Relaxed structures from a DFT study of CH3C(CH2)NC(CH3)NC(CH2)CH2 adsorbed on Ni-terminated δ-Ni2Si(100) (axes b < a < c)

They can include metastable forms and reference structures, such as a clean host or a free molecule. Learned potentials proposed many of the starting structures, and made any amorphous part.

A slab (C8H12N2Ni72Si36), relaxed in rev-vdW-DF2 with the first 48 atoms held:
130
Lattice="13.1821 0 0 -5.6624 11.904 0 0 0 25" pbc="T T F"
Ni -0.02 1.707 6
Ni 10.021 3.691 6
Ni 6.881 5.675 6
Ni 3.74 7.659 6
Ni 0.599 9.643 6
Ni -2.542 11.627 6
Ni 4.464 1.849 6.646
Ni 1.323 3.833 6.646
Ni -1.818 5.817 6.646
Ni 8.223 7.801 6.646
Ni 5.083 9.785 6.646
Ni 1.942 11.769 6.646
Si 8.826 1.8 6.872
Si 5.686 3.784 6.872
Si 2.545 5.768 6.872
Si -0.596 7.752 6.872
Si -3.737 9.736 6.872
Si 6.305 11.72 6.872
Si 2.235 1.8 7.232
Si -0.905 3.784 7.232
Si 9.136 5.768 7.232
Si 5.995 7.752 7.232
Si 2.854 9.736 7.232
Si -0.286 11.72 7.232
Ni 11.055 1.849 7.459
Ni 7.914 3.833 7.459
Ni 4.773 5.817 7.459
Ni 1.632 7.801 7.459
Ni -1.508 9.785 7.459
Ni -4.649 11.769 7.459
Ni 6.571 1.707 8.104
Ni 3.43 3.691 8.104
Ni 0.289 5.675 8.104
Ni -2.851 7.659 8.104
Ni 7.19 9.643 8.104
Ni 4.049 11.627 8.104
Ni 3.47 0.277 8.508
Ni 0.33 2.261 8.508
Ni 10.371 4.245 8.508
Ni 7.23 6.229 8.508
Ni 4.09 8.213 8.508
Ni 0.949 10.197 8.508
Ni 12.169 0.135 9.154
Ni 9.028 2.119 9.154
Ni 5.887 4.103 9.154
Ni 2.747 6.087 9.154
Ni -0.394 8.071 9.154
Ni -3.535 10.055 9.154
Si 7.804 0.168 9.243
Si 1.53 4.145 9.334
Si -1.621 6.133 9.326
Si 4.665 2.171 9.368
Si 8.413 8.119 9.354
Si 5.284 10.105 9.393
Si 1.185 0.14 9.786
Si 11.248 2.143 9.775
Si 8.081 4.118 9.784
Si 4.953 6.098 9.793
Si 1.823 8.084 9.769
Si -1.332 10.081 9.77
Ni 5.564 0.114 9.894
Ni 2.424 2.082 9.919
Ni -0.712 4.087 9.93
Ni 9.32 6.056 9.921
Ni 6.169 8.045 9.932
Ni 3.039 10.015 9.934
Ni 3.768 4.182 10.52
Ni -2.56 8.194 10.51
Ni 7.491 10.153 10.542
Ni 10.076 0.227 10.574
Ni 6.869 2.222 10.574
Ni 0.658 6.208 10.602
Ni 0.044 1.775 11.026
Ni 10.046 3.758 11.037
Ni 6.933 5.758 11.014
Ni 0.649 9.671 11.038
Ni -2.527 11.691 11.034
Ni 3.742 7.674 11.075
Ni 1.98 11.769 11.438
Ni 4.494 1.785 11.617
Ni 1.306 3.82 11.57
Ni -1.806 5.781 11.562
Ni 8.206 7.782 11.592
Ni 4.963 9.767 11.652
Si 8.836 1.84 11.994
Si -0.656 7.707 11.963
Si 2.553 5.671 12.102
Si 2.235 1.775 12.246
Ni 11.109 1.865 12.195
Ni 7.864 3.847 12.216
Ni 4.818 5.726 12.211
Ni -1.543 9.769 12.178
Ni -4.691 11.743 12.214
Si -0.258 11.653 12.185
Si -0.881 3.812 12.289
Si 9.148 5.762 12.262
Si 5.955 7.744 12.256
Si -3.8 9.663 12.314
Si 2.733 9.748 12.347
Si 6.227 11.629 12.274
Si 5.65 3.594 12.408
Ni 1.598 7.735 12.367
Ni 3.411 3.635 12.874
Ni -2.841 7.625 12.862
Ni 7.142 9.602 12.887
Ni 6.714 1.46 13.004
Ni 0.303 5.673 13.043
Ni 3.987 11.805 12.953
N 2.337 10.008 14.125
N 1.352 7.961 14.269
C 2.71 11.34 14.564
C 7.306 0.456 14.668
C 0.5 6.942 14.798
H -1.287 8.18 14.816
C 1.678 9.093 14.871
H 2.072 5.459 14.952
C 0.996 5.644 14.98
C 4.047 11.544 14.959
H 6.365 0.034 15.05
H 4.682 10.675 15.144
H 7.633 1.319 15.27
H -1.527 6.491 15.366
C -0.835 7.344 15.381
H 9.981 0.569 15.465
H 0.394 4.933 15.55
C 1.406 9.368 16.32
H -0.73 7.669 16.43
H 0.408 9.813 16.453
H 2.147 10.075 16.716
H 1.449 8.438 16.9

A slab (C8H12N2Ni72Si36), relaxed in rev-vdW-DF2 with the first 48 atoms held:
130
Lattice="13.1821 0 0 -5.6624 11.904 0 0 0 25" pbc="T T F"
Ni -0.02 1.707 6
Ni 10.021 3.691 6
Ni 6.881 5.675 6
Ni 3.74 7.659 6
Ni 0.599 9.643 6
Ni -2.542 11.627 6
Ni 4.464 1.849 6.646
Ni 1.323 3.833 6.646
Ni -1.818 5.817 6.646
Ni 8.223 7.801 6.646
Ni 5.083 9.785 6.646
Ni 1.942 11.769 6.646
Si 8.826 1.8 6.872
Si 5.686 3.784 6.872
Si 2.545 5.768 6.872
Si -0.596 7.752 6.872
Si -3.737 9.736 6.872
Si 6.305 11.72 6.872
Si 2.235 1.8 7.232
Si -0.905 3.784 7.232
Si 9.136 5.768 7.232
Si 5.995 7.752 7.232
Si 2.854 9.736 7.232
Si -0.286 11.72 7.232
Ni 11.055 1.849 7.459
Ni 7.914 3.833 7.459
Ni 4.773 5.817 7.459
Ni 1.632 7.801 7.459
Ni -1.508 9.785 7.459
Ni -4.649 11.769 7.459
Ni 6.571 1.707 8.104
Ni 3.43 3.691 8.104
Ni 0.289 5.675 8.104
Ni -2.851 7.659 8.104
Ni 7.19 9.643 8.104
Ni 4.049 11.627 8.104
Ni 3.47 0.277 8.508
Ni 0.33 2.261 8.508
Ni 10.371 4.245 8.508
Ni 7.23 6.229 8.508
Ni 4.09 8.213 8.508
Ni 0.949 10.197 8.508
Ni 12.169 0.135 9.154
Ni 9.028 2.119 9.154
Ni 5.887 4.103 9.154
Ni 2.747 6.087 9.154
Ni -0.394 8.071 9.154
Ni -3.535 10.055 9.154
Si 1.517 4.134 9.273
Si -1.63 6.138 9.334
Si 8.425 8.121 9.348
Si 7.81 0.184 9.375
Si 4.671 2.151 9.373
Si 5.279 10.11 9.353
Si 1.196 0.145 9.789
Si 11.225 2.13 9.79
Si 8.084 4.112 9.789
Si 4.969 6.109 9.774
Si 1.812 8.1 9.758
Si -1.323 10.071 9.793
Ni 5.564 0.102 9.938
Ni 2.418 2.084 9.92
Ni -0.729 4.078 9.907
Ni 9.316 6.058 9.918
Ni 6.185 8.053 9.915
Ni 3.037 10.028 9.952
Ni 6.898 2.203 10.54
Ni 3.814 4.154 10.514
Ni -2.53 8.18 10.525
Ni 7.51 10.164 10.536
Ni 10.025 0.24 10.604
Ni 0.569 6.229 10.566
Ni 0.002 1.754 11.046
Ni 10.037 3.749 11.041
Ni 6.928 5.745 11.023
Ni 3.769 7.74 11.023
Ni -2.488 11.701 11.039
Ni 0.66 9.642 11.081
Ni 1.284 3.809 11.488
Ni 4.403 1.882 11.641
Ni -1.822 5.776 11.571
Ni 8.214 7.786 11.582
Ni 5.038 9.791 11.586
Ni 1.949 11.714 11.618
Si 2.557 5.706 11.731
Ni 11.035 1.851 12.218
Ni 7.861 3.816 12.209
Ni 4.793 5.815 12.191
Si 9.123 5.751 12.248
Si -0.666 7.675 12.161
Si 5.98 7.776 12.248
Ni -1.528 9.768 12.211
Si 6.276 11.674 12.222
Ni -4.642 11.756 12.208
Si 8.765 1.743 12.264
Si 2.209 1.851 12.269
Si -0.911 3.763 12.252
Ni 1.611 7.667 12.303
Si -3.779 9.663 12.308
Si -0.295 11.716 12.253
Si 5.594 3.709 12.355
Si 2.815 9.678 12.368
Ni 6.535 1.677 12.895
Ni -2.868 7.616 12.882
Ni 7.175 9.627 12.878
Ni 3.299 3.919 12.987
Ni 0.289 5.578 12.979
Ni 4.059 11.665 13.031
N 2.047 7.393 14.149
N 2.866 9.508 14.189
C 2.879 5.089 14.621
C 1.77 6.06 14.588
H 5.385 10.273 14.794
C 3.277 10.774 14.76
H 3.832 5.559 14.9
C 2.583 8.368 14.858
C 4.637 11.062 14.914
H 1.263 11.551 14.914
C 0.449 5.762 14.992
H 2.644 4.222 15.26
H -0.22 6.586 15.251
H 10.598 0.028 15.504
H 0.264 4.808 15.49
C 2.202 11.543 15.486
H 8.179 0.675 15.67
C 2.857 8.244 16.326
H 1.999 11.071 16.465
H 3.036 7.196 16.596
H 3.726 8.851 16.612
H 1.986 8.595 16.901

A slab (C8H12N2Ni72Si36), relaxed in rev-vdW-DF2 with the first 48 atoms held:
130
Lattice="13.1821 0 0 -5.6624 11.904 0 0 0 25" pbc="T T F"
Ni -0.02 1.707 6
Ni 10.021 3.691 6
Ni 6.881 5.675 6
Ni 3.74 7.659 6
Ni 0.599 9.643 6
Ni -2.542 11.627 6
Ni 4.464 1.849 6.646
Ni 1.323 3.833 6.646
Ni -1.818 5.817 6.646
Ni 8.223 7.801 6.646
Ni 5.083 9.785 6.646
Ni 1.942 11.769 6.646
Si 8.826 1.8 6.872
Si 5.686 3.784 6.872
Si 2.545 5.768 6.872
Si -0.596 7.752 6.872
Si -3.737 9.736 6.872
Si 6.305 11.72 6.872
Si 2.235 1.8 7.232
Si -0.905 3.784 7.232
Si 9.136 5.768 7.232
Si 5.995 7.752 7.232
Si 2.854 9.736 7.232
Si -0.286 11.72 7.232
Ni 11.055 1.849 7.459
Ni 7.914 3.833 7.459
Ni 4.773 5.817 7.459
Ni 1.632 7.801 7.459
Ni -1.508 9.785 7.459
Ni -4.649 11.769 7.459
Ni 6.571 1.707 8.104
Ni 3.43 3.691 8.104
Ni 0.289 5.675 8.104
Ni -2.851 7.659 8.104
Ni 7.19 9.643 8.104
Ni 4.049 11.627 8.104
Ni 3.47 0.277 8.508
Ni 0.33 2.261 8.508
Ni 10.371 4.245 8.508
Ni 7.23 6.229 8.508
Ni 4.09 8.213 8.508
Ni 0.949 10.197 8.508
Ni 12.169 0.135 9.154
Ni 9.028 2.119 9.154
Ni 5.887 4.103 9.154
Ni 2.747 6.087 9.154
Ni -0.394 8.071 9.154
Ni -3.535 10.055 9.154
Si 4.666 2.169 9.349
Si 1.532 4.141 9.333
Si -1.629 6.122 9.273
Si 7.813 0.181 9.354
Si 8.407 8.118 9.373
Si 5.283 10.108 9.373
Si 1.192 0.139 9.789
Si 11.235 2.124 9.79
Si 8.088 4.118 9.789
Si 4.952 6.108 9.793
Si 1.825 8.091 9.758
Si -1.329 10.087 9.774
Ni 5.567 0.116 9.915
Ni 2.42 2.087 9.918
Ni -0.716 4.069 9.907
Ni 9.314 6.054 9.92
Ni 6.174 8.045 9.937
Ni 3.04 10.026 9.952
Ni 6.904 2.219 10.536
Ni 3.763 4.205 10.525
Ni -2.598 8.205 10.515
Ni 7.497 10.152 10.539
Ni 10.044 0.228 10.604
Ni 0.669 6.165 10.565
Ni 0.026 1.746 11.041
Ni 10.054 3.732 11.046
Ni 6.924 5.756 11.039
Ni 0.659 9.705 11.023
Ni -2.498 11.7 11.023
Ni 3.714 7.714 11.08
Ni -1.822 5.771 11.489
Ni 4.455 1.834 11.582
Ni 1.287 3.811 11.571
Ni 8.281 7.76 11.642
Ni 5.032 9.768 11.617
Ni 1.967 11.731 11.587
Si -0.656 7.737 11.732
Si 2.226 1.781 12.248
Si 8.797 1.753 12.224
Ni 11.065 1.833 12.218
Ni 7.9 3.834 12.207
Si 2.506 5.671 12.159
Ni 4.767 5.792 12.211
Ni -1.519 9.803 12.191
Ni -4.641 11.714 12.209
Si -0.257 11.716 12.248
Si 5.638 3.714 12.308
Si -0.921 3.77 12.252
Si 9.195 5.766 12.27
Ni 1.521 7.724 12.301
Si 5.996 7.742 12.252
Si 6.281 11.64 12.262
Si -3.763 9.62 12.358
Si 2.821 9.674 12.367
Ni 6.563 1.686 12.879
Ni 3.398 3.657 12.882
Ni 7.179 9.598 12.894
Ni 0.204 5.632 12.978
Ni -2.586 7.638 12.988
Ni 4.081 11.651 13.03
N 1.091 7.997 14.149
N 2.653 9.642 14.189
C 0.008 7.173 14.588
C -1.346 7.756 14.622
H 7.919 0.339 14.799
C 3.619 10.559 14.76
C 8.953 0.005 14.916
H -1.331 8.818 14.904
C 1.747 8.894 14.859
H 5.19 9.076 14.91
C 0.308 5.852 14.991
H 1.34 5.602 15.249
H -2.027 7.169 15.26
H 9.61 0.649 15.504
H -0.473 5.274 15.491
C 4.78 9.922 15.481
H 5.581 10.653 15.657
C 1.529 9.079 16.33
H 4.449 9.54 16.464
H 0.517 8.765 16.611
H 1.684 10.127 16.617
H 2.243 8.459 16.895

A slab (C8H12N2Ni72Si36), relaxed in rev-vdW-DF2 with the first 48 atoms held:
130
Lattice="13.1821 0 0 -5.6624 11.904 0 0 0 25" pbc="T T F"
Ni -0.02 1.707 6
Ni 10.021 3.691 6
Ni 6.881 5.675 6
Ni 3.74 7.659 6
Ni 0.599 9.643 6
Ni -2.542 11.627 6
Ni 4.464 1.849 6.646
Ni 1.323 3.833 6.646
Ni -1.818 5.817 6.646
Ni 8.223 7.801 6.646
Ni 5.083 9.785 6.646
Ni 1.942 11.769 6.646
Si 8.826 1.8 6.872
Si 5.686 3.784 6.872
Si 2.545 5.768 6.872
Si -0.596 7.752 6.872
Si -3.737 9.736 6.872
Si 6.305 11.72 6.872
Si 2.235 1.8 7.232
Si -0.905 3.784 7.232
Si 9.136 5.768 7.232
Si 5.995 7.752 7.232
Si 2.854 9.736 7.232
Si -0.286 11.72 7.232
Ni 11.055 1.849 7.459
Ni 7.914 3.833 7.459
Ni 4.773 5.817 7.459
Ni 1.632 7.801 7.459
Ni -1.508 9.785 7.459
Ni -4.649 11.769 7.459
Ni 6.571 1.707 8.104
Ni 3.43 3.691 8.104
Ni 0.289 5.675 8.104
Ni -2.851 7.659 8.104
Ni 7.19 9.643 8.104
Ni 4.049 11.627 8.104
Ni 3.47 0.277 8.508
Ni 0.33 2.261 8.508
Ni 10.371 4.245 8.508
Ni 7.23 6.229 8.508
Ni 4.09 8.213 8.508
Ni 0.949 10.197 8.508
Ni 12.169 0.135 9.154
Ni 9.028 2.119 9.154
Ni 5.887 4.103 9.154
Ni 2.747 6.087 9.154
Ni -0.394 8.071 9.154
Ni -3.535 10.055 9.154
Si 4.672 2.162 9.334
Si 1.525 4.155 9.349
Si -1.608 6.125 9.333
Si 8.413 8.106 9.271
Si 7.804 0.188 9.388
Si 5.266 10.1 9.373
Si 1.191 0.168 9.773
Si 11.232 2.122 9.786
Si 8.096 4.11 9.787
Si 4.946 6.103 9.791
Si 1.808 8.091 9.796
Si -1.313 10.076 9.758
Ni 2.426 2.102 9.906
Ni -0.72 4.07 9.919
Ni 9.327 6.055 9.907
Ni 6.175 8.037 9.919
Ni 3.03 10.027 9.941
Ni 5.561 0.104 9.958
Ni 10.016 0.226 10.537
Ni 3.762 4.206 10.542
Ni 0.622 6.187 10.527
Ni 7.446 10.187 10.514
Ni 6.906 2.208 10.598
Ni -2.463 8.156 10.57
Ni 0.018 1.78 11.023
Ni 10.068 3.732 11.041
Ni 6.909 5.715 11.044
Ni 3.782 7.745 11.035
Ni -2.48 11.688 11.018
Ni 0.565 9.685 11.09
Ni 8.224 7.755 11.485
Ni 4.49 1.833 11.563
Ni 1.317 3.816 11.583
Ni -1.852 5.795 11.569
Ni 5.145 9.74 11.64
Ni 1.864 11.725 11.632
Si -3.789 9.722 11.733
Si 8.792 1.71 12.236
Si 2.261 1.793 12.226
Ni 11.055 1.792 12.206
Si -0.916 3.762 12.247
Si 5.656 3.752 12.213
Ni 7.927 3.814 12.213
Ni 4.751 5.825 12.209
Si -0.635 7.655 12.168
Ni 1.63 7.766 12.216
Ni -4.658 11.783 12.187
Si 2.496 5.685 12.327
Si 9.122 5.753 12.251
Si 6.057 7.747 12.27
Ni -1.61 9.717 12.326
Si 2.859 9.718 12.262
Si 6.282 11.604 12.355
Si -0.372 11.693 12.4
Ni 3.425 3.659 12.896
Ni 0.254 5.637 12.883
Ni 4.04 11.578 12.88
Ni 6.565 1.743 13.002
Ni -2.931 7.617 12.976
Ni 7.456 9.614 12.983
N -2.097 10.007 14.153
N -0.681 11.789 14.224
C -3.146 9.134 14.584
C -4.519 9.67 14.637
C 5.579 1.096 14.748
H 3.738 2.249 14.827
H 7.55 0.207 14.863
C 6.968 1.129 14.92
C -1.578 10.998 14.857
C -2.797 7.824 14.983
H -4.541 10.722 14.954
H -1.754 7.61 15.231
H 8.004 9.041 15.256
C 4.691 2.145 15.377
H 5.203 3.117 15.381
H 7.417 1.962 15.464
H 9.63 7.219 15.488
C -1.928 11.199 16.301
H 2.977 0.085 16.417
H 4.451 1.896 16.424
H -2.335 10.271 16.721
H -1.037 11.493 16.872
